Relaxed surfaces of Pd3V (P63/mmc)

Miller indices refer to the conventional cell with roughly a = 5.5 Å, c = 4.4 Å. A slab's termination, or an adsorbate's site, needn't be the most stable one. Unless it was free, the lattice is the bulk crystal's, which may come from another functional.

A (0001) slab (18 Pd and 6 V atoms), relaxed in r2SCAN:
24
Lattice="5.4742 0 0 -2.7371 4.7408 0 0 0 25.7553" pbc="T T F"
Pd 0 1.602 7.279
Pd -1.35 3.94 7.279
Pd 1.35 3.94 7.279
V 2.737 1.58 7.443
V 0 3.161 9.422
Pd 1.376 0.794 9.545
Pd 4.098 0.794 9.545
Pd 2.737 3.152 9.545
Pd 0 1.602 11.767
V 2.737 1.58 11.757
Pd -1.349 3.94 11.767
Pd 1.349 3.94 11.767
Pd 1.388 0.801 13.988
Pd 4.087 0.801 13.988
Pd 2.737 3.138 13.988
V 0 3.161 13.998
Pd 0 1.589 16.21
Pd -1.361 3.946 16.21
Pd 1.361 3.946 16.21
V 2.737 1.58 16.334
V 0 3.161 18.312
Pd 1.387 0.801 18.476
Pd 4.087 0.801 18.476
Pd 2.737 3.139 18.476

A (10-10) slab (18 Pd and 6 V atoms), relaxed in r2SCAN:
24
Lattice="4.4781 0 0 0 5.4742 0 0 0 27.1829" pbc="T T F"
Pd 3.359 1.385 7.345
Pd 3.359 4.089 7.345
Pd 1.12 0 7.984
V 1.12 2.737 8.16
V 3.359 0 9.595
Pd 3.359 2.737 9.665
Pd 1.12 1.335 10.417
Pd 1.12 4.139 10.417
Pd 3.359 1.346 12.032
Pd 3.359 4.128 12.032
V 1.12 0 12.79
Pd 1.12 2.737 12.812
Pd 3.359 0 14.371
V 3.359 2.737 14.393
Pd 1.12 1.391 15.151
Pd 1.12 4.083 15.151
Pd 3.359 1.402 16.766
Pd 3.359 4.073 16.766
Pd 1.12 0 17.517
V 1.12 2.737 17.587
V 3.359 0 19.023
Pd 3.359 2.737 19.199
Pd 1.12 1.352 19.838
Pd 1.12 4.122 19.838

A (20-21) slab (30 Pd and 10 V atoms), relaxed in r2SCAN:
40
Lattice="5.4742 0 0 2.7371 10.1336 0 0 0 23.3064" pbc="T T F"
Pd 5.474 4.12 7.276
Pd 4.084 9.326 7.29
Pd 6.864 9.326 7.29
V 2.737 4.248 7.462
Pd 2.737 1.607 7.571
Pd 4.106 6.524 7.573
Pd 6.842 6.524 7.573
V 5.474 1.407 7.756
V 2.737 8.182 9.253
Pd 1.353 3.106 9.413
Pd 4.121 3.106 9.413
Pd 5.474 8.145 9.365
V 5.474 5.455 9.62
Pd 2.737 5.482 9.724
Pd 1.371 0.382 9.765
Pd 4.104 0.382 9.765
Pd 2.737 2.014 11.526
V 5.474 1.983 11.497
Pd 4.134 7.049 11.457
Pd 6.815 7.049 11.457
Pd 1.34 4.346 11.85
Pd 4.134 4.346 11.85
Pd 2.737 9.382 11.781
V 5.474 9.412 11.809
Pd 1.366 0.88 13.541
Pd 4.108 0.88 13.541
Pd 2.737 5.914 13.583
V 5.474 5.941 13.686
Pd 5.474 3.25 13.941
Pd 4.121 8.29 13.893
Pd 6.827 8.29 13.893
V 2.737 3.214 14.053
V 5.474 9.989 15.549
Pd 1.368 4.871 15.733
Pd 4.106 4.871 15.733
Pd 2.737 9.788 15.737
V 2.737 7.147 15.845
Pd 1.39 2.069 16.016
Pd 4.084 2.069 16.016
Pd 5.474 7.275 16.03

A (30-31) slab (42 Pd and 14 V atoms), relaxed in r2SCAN:
56
Lattice="5.4742 0 0 2.7371 14.2463 0 0 0 24.2464" pbc="T T F"
Pd 5.474 0.391 7.29
Pd 1.37 2.824 7.343
Pd 4.104 2.824 7.343
V 2.737 0.584 7.51
Pd 5.474 12.25 7.95
Pd 4.083 9.833 7.982
Pd 6.866 9.833 7.982
V 2.737 12.089 8.146
Pd 5.474 4.756 8.724
Pd 1.379 7.108 8.687
Pd 4.095 7.108 8.687
V 2.737 4.722 8.838
V 5.474 2.099 9.476
Pd 2.737 2.124 9.593
Pd 4.085 13.998 9.583
Pd 6.863 13.998 9.583
V 2.737 8.973 10.085
Pd 5.474 8.966 10.195
Pd 4.107 11.352 10.277
Pd 6.842 11.352 10.277
Pd 2.737 6.333 10.939
V 5.474 6.348 10.861
Pd 1.335 3.953 11.021
Pd 4.14 3.953 11.021
Pd 1.344 1.329 11.836
Pd 4.13 1.329 11.836
V 2.737 13.187 11.786
Pd 5.474 13.211 11.807
Pd 4.13 8.184 12.411
Pd 6.818 8.184 12.411
Pd 2.737 10.549 12.439
V 5.474 10.572 12.461
Pd 1.335 5.56 13.225
Pd 4.14 5.56 13.225
Pd 2.737 3.18 13.307
V 5.474 3.166 13.385
Pd 4.105 12.407 13.97
Pd 6.844 12.407 13.97
Pd 5.474 0.547 14.052
V 2.737 0.54 14.162
Pd 2.737 7.389 14.654
Pd 4.126 9.762 14.664
Pd 6.823 9.762 14.664
V 5.474 7.415 14.77
V 2.737 4.791 15.408
Pd 5.474 4.757 15.523
Pd 1.379 2.405 15.56
Pd 4.095 2.405 15.56
V 5.474 11.67 16.101
Pd 2.737 11.51 16.297
Pd 4.129 13.926 16.264
Pd 6.82 13.926 16.264
V 2.737 8.93 16.736
Pd 1.37 6.689 16.904
Pd 4.104 6.689 16.904
Pd 5.474 9.122 16.957
